Relaxed surfaces of U2Rh3Ge5 (Cmc21)

Miller indices refer to the conventional cell with roughly a = 4.3 Å, b = 24.7 Å, c = 6.7 Å. A slab's termination, or an adsorbate's site, needn't be the most stable one. Unless it was free, the lattice is the bulk crystal's, which may come from another functional.

A (010) slab (10 Ge, 6 Rh and 4 U atoms, net moment 0.9 μB), relaxed in r2SCAN:
20
Lattice="4.287 0 0 0 6.7146 0 0 0 26.3058" pbc="T T F"
Rh 0 6.417 7.924
Ge 2.143 5.098 7.973
Ge 2.143 1.053 8.076
U 0 3.138 8.872
Ge 0 0.17 10.241
Rh 2.143 1.759 10.615
Ge 2.143 4.355 10.647
Rh 0 4.922 11.848
Ge 0 2.356 11.945
U 2.143 0.087 12.661
U 2.143 3.444 13.645
Ge 0 5.713 14.361
Rh 0 1.565 14.458
Ge 2.143 0.997 15.658
Rh 2.143 5.116 15.691
Ge 0 3.528 16.065
U 0 6.495 17.434
Ge 2.143 4.41 18.23
Ge 2.143 1.741 18.333
Rh 0 3.06 18.382

A (010) slab with O added as an adsorbate (20 Ge, 1 O, 12 Rh and 8 U atoms, net moment 1.4 μB), relaxed in r2SCAN with the first 20 atoms held:
41
Lattice="4.287 6.7146 0 -4.287 6.7146 0 0 0 26.3058" pbc="T T F"
Ge -2.143 5.098 6.723
Ge 2.143 5.098 6.723
Rh 0 6.417 6.674
Rh 0 13.132 6.674
Ge -2.143 7.767 6.826
Ge 2.143 7.767 6.826
U 0 3.138 7.622
U 0 9.852 7.622
Ge 0 0.17 8.991
Ge 0 6.885 8.991
Ge -2.143 4.355 9.397
Ge 2.143 4.355 9.397
Rh -2.143 8.474 9.365
Rh 2.143 8.474 9.365
Rh 0 4.922 10.598
Rh 0 11.636 10.598
Ge 0 2.356 10.695
Ge 0 9.07 10.695
U -2.143 6.801 11.411
U 2.143 6.801 11.411
U 2.143 3.44 12.384
U -2.143 3.471 12.393
Ge -0.009 5.737 13.136
Ge 0.009 12.451 13.136
Rh 0.042 1.577 13.202
Rh -0.042 8.292 13.202
Rh 2.143 5.175 14.438
Ge 2.143 7.77 14.356
Rh -2.143 5.144 14.492
Ge -2.143 7.684 14.468
Ge 0.015 3.597 14.753
Ge -0.015 10.312 14.753
U 0.187 6.624 16.349
U 4.1 6.624 16.349
Ge 2.143 4.302 16.882
Ge 2.143 8.826 16.887
Rh -0.027 3.251 17.096
Ge -2.143 4.751 17.062
Ge -2.143 8.439 17.085
Rh 0.027 9.966 17.096
O 2.143 6.957 17.492

A (010) slab with O added as an adsorbate (20 Ge, 1 O, 12 Rh and 8 U atoms, net moment 1.3 μB), relaxed in r2SCAN with the first 20 atoms held:
41
Lattice="4.287 6.7146 0 -4.287 6.7146 0 0 0 26.3058" pbc="T T F"
Ge -2.143 5.098 6.723
Ge 2.143 5.098 6.723
Rh 0 6.417 6.674
Rh 0 13.132 6.674
Ge -2.143 7.767 6.826
Ge 2.143 7.767 6.826
U 0 3.138 7.622
U 0 9.852 7.622
Ge 0 0.17 8.991
Ge 0 6.885 8.991
Ge -2.143 4.355 9.397
Ge 2.143 4.355 9.397
Rh -2.143 8.474 9.365
Rh 2.143 8.474 9.365
Rh 0 4.922 10.598
Rh 0 11.636 10.598
Ge 0 2.356 10.695
Ge 0 9.07 10.695
U -2.143 6.801 11.411
U 2.143 6.801 11.411
U -2.144 3.439 12.378
U 2.143 3.47 12.396
Ge 0.014 5.734 13.139
Ge -0.014 12.448 13.139
Rh -0.041 1.578 13.205
Rh 0.041 8.292 13.204
Rh -2.144 5.191 14.439
Ge -2.143 7.792 14.355
Rh 2.144 5.156 14.492
Ge 2.144 7.692 14.469
Ge -0.054 3.613 14.745
Ge 0.054 10.327 14.744
U -4.104 6.771 16.325
U -0.181 6.771 16.322
Ge -2.143 9.061 16.85
Ge -2.143 4.528 17.012
Rh -0.013 3.384 17.101
Ge 2.143 4.932 17.07
Ge 2.143 8.594 17.074
Rh 0.012 10.099 17.1
O -2.142 6.504 17.434

A (010) slab with OH added as an adsorbate (20 Ge, 1 H, 1 O, 12 Rh and 8 U atoms, net moment 1.4 μB), relaxed in r2SCAN with the first 20 atoms held:
42
Lattice="4.287 6.7146 0 -4.287 6.7146 0 0 0 26.3058" pbc="T T F"
Ge -2.143 5.098 6.723
Ge 2.143 5.098 6.723
Rh 0 6.417 6.674
Rh 0 13.132 6.674
Ge -2.143 7.767 6.826
Ge 2.143 7.767 6.826
U 0 3.138 7.622
U 0 9.852 7.622
Ge 0 0.17 8.991
Ge 0 6.885 8.991
Ge -2.143 4.355 9.397
Ge 2.143 4.355 9.397
Rh -2.143 8.474 9.365
Rh 2.143 8.474 9.365
Rh 0 4.922 10.598
Rh 0 11.636 10.598
Ge 0 2.356 10.695
Ge 0 9.07 10.695
U -2.143 6.801 11.411
U 2.143 6.801 11.411
U -2.151 3.445 12.398
U 2.151 3.445 12.398
Ge 0 5.709 13.108
Ge 0 12.455 13.147
Rh 0 1.582 13.204
Rh 0 8.27 13.2
Rh -2.15 5.116 14.444
Rh 2.15 5.116 14.444
Ge -2.173 7.682 14.412
Ge 2.173 7.682 14.412
Ge 0 3.527 14.806
Ge 0 10.273 14.788
U 0 6.509 16.145
U 0 13.209 16.61
Ge -2.085 4.395 16.947
Ge 2.085 4.395 16.947
Rh 0 3.019 17.116
Ge -2.078 8.484 17.052
Ge 2.078 8.484 17.052
Rh 0 9.805 17.102
O 0 13.185 18.637
H 0 13.276 19.589

A (010) slab (20 Ge, 12 Rh and 8 U atoms, net moment 2.1 μB), relaxed in r2SCAN with the first 20 atoms held:
40
Lattice="4.287 6.7146 0 -4.287 6.7146 0 0 0 26.3058" pbc="T T F"
Ge -2.143 5.098 6.723
Ge 2.143 5.098 6.723
Rh 0 6.417 6.674
Rh 0 13.132 6.674
Ge -2.143 7.767 6.826
Ge 2.143 7.767 6.826
U 0 3.138 7.622
U 0 9.852 7.622
Ge 0 0.17 8.991
Ge 0 6.885 8.991
Ge -2.143 4.355 9.397
Ge 2.143 4.355 9.397
Rh -2.143 8.474 9.365
Rh 2.143 8.474 9.365
Rh 0 4.922 10.598
Rh 0 11.636 10.598
Ge 0 2.356 10.695
Ge 0 9.07 10.695
U -2.143 6.801 11.411
U 2.143 6.801 11.411
U -2.142 3.445 12.395
U 2.142 3.445 12.395
Ge 0 5.717 13.113
Ge 0 12.426 13.112
Rh 0 1.566 13.211
Rh 0 8.284 13.21
Rh -2.141 5.122 14.449
Rh 2.141 5.122 14.449
Ge -2.141 7.711 14.41
Ge 2.141 7.711 14.41
Ge 0 3.532 14.813
Ge 0 10.251 14.815
U 0 6.504 16.191
U 0 13.22 16.186
Ge -2.143 4.41 16.979
Ge 2.143 4.41 16.979
Rh 0 3.058 17.131
Ge -2.145 8.463 17.085
Ge 2.145 8.463 17.085
Rh 0 9.777 17.133

A (010) slab with Ge7Rh3 beyond the crystal's formula (12 Ge, 6 Rh and 2 U atoms, net moment 5.1 μB), relaxed in r2SCAN:
20
Lattice="4.287 0 0 0 6.7146 0 0 0 26.7333" pbc="T T F"
Ge 0 2.861 8.226
Ge 2.143 5.872 8.451
Rh 2.143 1.648 8.735
Ge 0 0.669 9.663
Rh 0 4.896 9.683
Ge 2.143 3.621 10.203
U 2.143 6.713 11.598
Ge 0 4.646 12.213
Ge 0 1.886 12.364
Rh 2.143 3.264 12.673
Rh 0 6.621 14.06
Ge 2.143 5.244 14.369
Ge 2.143 1.289 14.52
U 0 3.355 15.136
Ge 0 0.264 16.531
Rh 2.143 1.539 17.05
Ge 2.143 4.027 17.07
Rh 0 5.006 17.999
Ge 0 2.515 18.283
Ge 2.143 6.218 18.508

A (010) slab with Ge10Rh2 beyond the crystal's formula (30 Ge, 14 Rh and 8 U atoms, net moment 1.4 μB), relaxed in r2SCAN:
52
Lattice="6.7146 0 0 0 8.5739 0 0 0 29.8508" pbc="T T F"
Ge 1.636 0.214 7.754
Ge 4.704 0.175 7.751
Ge 1.636 4.072 7.754
Ge 4.704 4.112 7.751
Ge 3.207 6.43 8.002
Rh 3.209 2.143 8.209
Rh 6.546 4.341 9.514
Rh 6.546 8.519 9.514
Ge 5.207 2.143 9.746
Ge 1.217 2.143 9.776
Ge 1.232 6.43 9.814
Ge 5.189 6.43 9.784
U 3.263 4.309 10.692
U 3.263 8.552 10.692
Ge 0.137 4.293 11.997
Ge 0.137 8.568 11.997
Rh 1.719 2.143 12.28
Rh 1.717 6.43 12.346
Ge 4.296 2.143 12.427
Ge 4.285 6.43 12.49
Rh 4.846 0.009 13.604
Rh 4.846 4.278 13.604
Ge 2.241 0.007 13.699
Ge 2.241 4.28 13.699
U 6.705 2.143 14.41
U 6.702 6.43 14.438
U 3.345 2.143 15.413
U 3.347 6.43 15.441
Rh 1.488 4.296 16.247
Ge 5.598 4.294 16.151
Rh 1.488 8.565 16.247
Ge 5.598 8.567 16.151
Ge 0.927 2.143 17.361
Ge 0.938 6.43 17.424
Rh 5.075 2.143 17.505
Rh 5.076 6.43 17.571
Ge 3.495 0.006 17.854
Ge 3.495 4.281 17.854
U 6.62 0.022 19.159
U 6.62 4.265 19.159
Ge 4.59 2.143 20.037
Ge 1.832 2.143 20.067
Ge 1.85 6.43 20.104
Ge 4.575 6.43 20.075
Rh 3.188 0.054 20.337
Rh 3.188 4.233 20.337
Rh 6.566 6.43 21.642
Ge 6.564 2.143 21.849
Ge 1.346 4.462 22.1
Ge 4.993 4.501 22.097
Ge 1.346 8.399 22.1
Ge 4.993 8.359 22.097

A (010) slab with Ge6 beyond the crystal's formula (16 Ge, 6 Rh and 4 U atoms, net moment 0.3 μB), relaxed in r2SCAN:
26
Lattice="4.287 0 0 0 6.7146 0 0 0 29.8508" pbc="T T F"
Ge 0 4.824 7.619
Ge 0 1.557 7.688
Ge 2.143 3.209 7.927
Rh 0 6.528 9.496
Ge 2.143 1.199 9.807
Ge 2.143 5.193 9.773
U 0 3.263 10.643
Ge 0 0.138 12.007
Rh 2.143 1.724 12.317
Ge 2.143 4.263 12.481
Rh 0 4.852 13.612
Ge 0 2.251 13.696
U 2.143 6.708 14.417
U 2.143 3.351 15.434
Rh 0 1.494 16.238
Ge 0 5.608 16.154
Ge 2.143 0.906 17.37
Rh 2.143 5.081 17.534
Ge 0 3.496 17.843
U 0 6.62 19.207
Ge 2.143 4.557 20.044
Ge 2.143 1.836 20.078
Rh 0 3.171 20.354
Ge 2.143 6.567 21.924
Ge 0 1.467 22.232
Ge 0 4.914 22.163

A (010) slab with Ge7Rh beyond the crystal's formula (32 Ge, 16 Rh and 10 U atoms, net moment 5.8 μB), relaxed in r2SCAN:
58
Lattice="6.7146 0 0 0 8.5739 0 0 0 35.275" pbc="T T F"
Ge 4.326 1.452 8.409
Ge 1.989 1.523 8.457
U 6.499 2.317 9.952
Ge 1.718 4.494 10.424
Ge 4.489 4.469 10.424
Ge 1.63 8.446 10.408
Ge 4.563 8.479 10.416
Rh 3.16 2.229 10.772
Rh 3.141 6.502 10.923
Rh 6.464 0.031 12.163
Rh 6.491 4.299 12.264
Ge 1.275 2.159 12.487
Ge 5.038 2.161 12.502
Ge 1.14 6.441 12.52
Ge 5.147 6.431 12.471
U 3.215 4.31 13.424
U 3.195 8.568 13.396
Ge 0.068 0.001 14.665
Ge 0.072 4.274 14.723
Rh 1.668 2.144 15.013
Rh 1.665 6.429 15.049
Ge 4.226 2.144 15.186
Ge 4.247 6.435 15.175
Rh 4.795 0.003 16.326
Rh 4.787 4.287 16.334
Ge 2.189 0.008 16.402
Ge 2.186 4.281 16.419
U 6.657 2.14 17.135
U 6.653 6.436 17.131
U 3.296 2.138 18.144
U 3.299 6.434 18.14
Rh 1.429 4.287 18.941
Ge 5.543 4.293 18.856
Rh 1.437 8.571 18.949
Ge 5.546 8.566 18.873
Ge 0.889 2.139 20.1
Ge 0.869 6.43 20.089
Rh 5.022 2.145 20.227
Rh 5.025 6.43 20.262
Ge 3.426 -0.001 20.61
Ge 3.43 4.3 20.552
U 6.553 0.006 21.879
U 6.572 4.264 21.851
Ge 1.79 2.143 22.805
Ge 4.497 2.133 22.755
Ge 1.681 6.413 22.773
Ge 4.632 6.415 22.788
Rh 3.134 4.275 23.011
Rh 3.107 8.543 23.112
Rh 6.498 2.072 24.352
Rh 6.517 6.345 24.503
Ge 1.206 0.095 24.859
Ge 4.987 0.128 24.867
Ge 1.132 4.105 24.851
Ge 5.075 4.08 24.851
U 3.142 6.257 25.323
Ge 5.346 7.05 26.818
Ge 0.968 7.122 26.866

A (010) slab with Ge4Rh2 beyond the crystal's formula (14 Ge, 8 Rh and 4 U atoms, net moment 0.8 μB), relaxed in r2SCAN:
26
Lattice="4.287 0 0 0 6.7146 0 0 0 29.8508" pbc="T T F"
Ge 0 1.791 7.827
Ge 0 4.557 7.842
Rh 2.143 3.217 8.218
Rh 0 6.526 9.525
Ge 2.143 1.231 9.731
Ge 2.143 5.184 9.73
U 0 3.256 10.749
Ge 0 0.134 11.988
Rh 2.143 1.713 12.296
Ge 2.143 4.302 12.467
Rh 0 4.854 13.622
Ge 0 2.245 13.706
U 2.143 0 14.417
U 2.143 3.358 15.434
Ge 0 5.602 16.145
Rh 0 1.496 16.228
Ge 2.143 0.945 17.384
Rh 2.143 5.07 17.555
Ge 0 3.491 17.863
U 0 6.613 19.102
Ge 2.143 1.827 20.121
Ge 2.143 4.589 20.12
Rh 0 3.168 20.326
Rh 2.143 6.574 21.633
Ge 0 1.199 22.009
Ge 0 5.148 22.023

A (010) slab with Ge12Rh4 beyond the crystal's formula (32 Ge, 16 Rh and 8 U atoms, net moment 1 μB), relaxed in r2SCAN:
56
Lattice="6.7146 0 0 0 8.5739 0 0 0 31.6468" pbc="T T F"
Ge 5.769 3.301 7.837
Ge 0.541 7.602 7.891
Ge 4.216 1.432 8.39
Ge 2.04 5.736 8.519
Ge 4.744 6.41 8.526
Ge 1.581 2.145 8.635
Rh 3.595 3.908 9.129
Rh 2.725 8.209 9.185
Rh 6.25 2.368 10.311
Rh 0.11 6.668 10.348
Ge 5.14 0.036 10.528
Ge 1.284 4.307 10.678
Ge 5.332 4.664 10.682
Ge 1.089 0.401 10.848
U 3.369 2.323 11.605
U 3.258 6.604 11.567
Ge 0.105 2.389 12.837
Ge 0.193 6.633 12.889
Rh 1.756 4.467 13.224
Rh 1.739 0.223 13.253
Ge 4.305 0.176 13.381
Ge 4.329 4.52 13.362
Rh 4.883 2.349 14.509
Rh 4.893 6.639 14.508
Ge 2.281 2.353 14.607
Ge 2.283 6.638 14.596
U 0.029 0.217 15.325
U 0.038 4.493 15.315
U 3.395 0.205 16.332
U 3.386 4.503 16.323
Ge 5.638 6.64 17.041
Rh 1.535 2.349 17.139
Ge 5.64 2.352 17.05
Rh 1.525 6.634 17.136
Ge 0.971 0.23 18.285
Ge 0.947 4.46 18.265
Rh 5.111 0.18 18.422
Rh 5.095 4.511 18.393
Ge 3.549 2.346 18.758
Ge 3.461 6.676 18.81
U 0.01 6.606 20.039
U 6.612 2.313 20.08
Ge 4.441 4.687 20.799
Ge 4.642 0.017 20.973
Ge 1.975 0.376 20.963
Ge 1.779 4.319 21.118
Rh 3.469 2.378 21.3
Rh 2.886 6.654 21.337
Rh 6.078 3.917 22.46
Rh 0.239 8.192 22.515
Ge 4.932 6.429 23.012
Ge 5.397 1.444 23.134
Ge 1.382 2.117 23.12
Ge 0.854 5.715 23.257
Ge 3.893 3.311 23.754
Ge 2.409 7.58 23.813

A (010) slab with Ge3Rh beyond the crystal's formula (28 Ge, 16 Rh and 10 U atoms, net moment 7.1 μB), relaxed in r2SCAN:
54
Lattice="4.287 0 0 0 13.4292 0 0 0 31.6468" pbc="T T F"
U 0 13.274 8.13
Ge 2.143 1.889 8.507
Ge 2.143 11.202 8.509
Ge 2.143 4.588 8.693
Ge 2.143 8.505 8.676
Rh 0 3.153 9.087
Rh 0 9.992 9.109
Rh 2.143 6.543 10.407
Rh 2.143 13.257 10.405
Ge 0 5.181 10.577
Ge 0 7.955 10.614
Ge 0 1.279 10.737
Ge 0 11.866 10.754
U 2.143 3.279 11.624
U 2.143 9.989 11.605
Ge 2.143 0.127 12.893
Ge 2.143 6.852 12.866
Rh 0 1.728 13.241
Rh 0 8.428 13.181
Ge 0 4.312 13.355
Ge 0 10.995 13.383
Rh 2.143 4.856 14.514
Rh 2.143 11.556 14.522
Ge 2.143 2.244 14.605
Ge 2.143 8.954 14.592
U 0 0.001 15.337
U 0 6.708 15.302
U 0 3.354 16.329
U 0 10.066 16.33
Ge 2.143 5.597 17.048
Rh 2.143 1.496 17.137
Rh 2.143 8.2 17.126
Ge 2.143 12.314 17.052
Ge 0 0.965 18.303
Ge 0 7.626 18.259
Rh 0 11.8 18.418
Rh 0 5.066 18.456
Ge 2.143 3.493 18.777
Ge 2.143 10.197 18.765
U 2.143 6.628 20.04
U 2.143 13.348 20.025
Ge 0 8.502 20.898
Ge 0 11.347 20.919
Ge 0 4.596 21.026
Ge 0 1.823 21.075
Rh 2.143 3.185 21.239
Rh 2.143 9.893 21.249
Rh 0 6.627 22.541
Rh 0 13.223 22.565
Ge 2.143 1.23 22.956
Ge 2.143 5.143 22.971
Ge 2.143 7.837 23.143
Ge 2.143 11.956 23.145
U 0 9.91 23.522

A (010) slab with Ge4Rh2 beyond the crystal's formula (24 Ge, 14 Rh and 8 U atoms, net moment 1.6 μB), relaxed in r2SCAN:
46
Lattice="4.287 0 0 0 13.4292 0 0 0 29.8508" pbc="T T F"
Ge 0 8.44 7.93
Ge 0 11.252 7.915
Rh 2.143 9.877 8.295
Rh 0 6.508 9.612
Rh 0 13.202 9.611
Ge 2.143 1.14 9.736
Ge 2.143 5.177 9.692
Ge 2.143 7.897 9.836
Ge 2.143 11.869 9.784
U 0 3.194 10.594
U 0 9.952 10.801
Ge 0 0.171 12.001
Ge 0 6.847 12.015
Rh 2.143 1.735 12.318
Ge 2.143 4.323 12.387
Rh 2.143 8.457 12.357
Ge 2.143 11.062 12.491
Rh 0 4.857 13.613
Rh 0 11.624 13.638
Ge 0 2.295 13.675
Ge 0 9.008 13.746
U 2.143 0.061 14.434
U 2.143 6.737 14.426
U 2.143 3.368 15.397
U 2.143 10.14 15.449
Ge 0 5.632 16.113
Rh 0 1.513 16.218
Rh 0 8.251 16.234
Ge 0 12.38 16.172
Ge 2.143 7.694 17.372
Ge 2.143 0.971 17.455
Rh 2.143 5.086 17.485
Rh 2.143 11.813 17.544
Ge 0 3.482 17.827
Ge 0 10.246 17.861
U 0 6.585 19.057
U 0 13.269 19.255
Ge 2.143 4.539 20.014
Ge 2.143 8.506 20.072
Ge 2.143 11.209 20.121
Ge 2.143 1.823 20.156
Rh 0 3.152 20.231
Rh 0 9.841 20.249
Rh 2.143 6.514 21.561
Ge 0 5.072 21.927
Ge 0 7.886 21.94

A (010) slab with Ge4Rh2U2 beyond the crystal's formula (14 Ge, 8 Rh and 6 U atoms, net moment 6.3 μB), relaxed in r2SCAN:
28
Lattice="4.287 0 0 0 6.7146 0 0 0 31.6468" pbc="T T F"
U 0 6.584 8.116
Ge 2.143 1.896 8.474
Ge 2.143 4.539 8.461
Rh 0 3.237 9.002
Rh 2.143 6.564 10.384
Ge 0 1.31 10.701
Ge 0 5.139 10.697
U 2.143 3.272 11.589
Ge 2.143 0.11 12.873
Rh 0 1.713 13.219
Ge 0 4.267 13.375
Rh 2.143 4.825 14.507
Ge 2.143 2.219 14.601
U 0 6.689 15.314
U 0 3.332 16.333
Ge 2.143 5.576 17.046
Rh 2.143 1.468 17.14
Ge 0 0.91 18.272
Rh 0 5.071 18.428
Ge 2.143 3.467 18.774
U 2.143 6.63 20.058
Ge 0 4.667 20.946
Ge 0 1.782 20.95
Rh 2.143 3.207 21.263
Rh 0 6.595 22.644
Ge 2.143 1.182 23.186
Ge 2.143 5.253 23.172
U 0 3.227 23.531
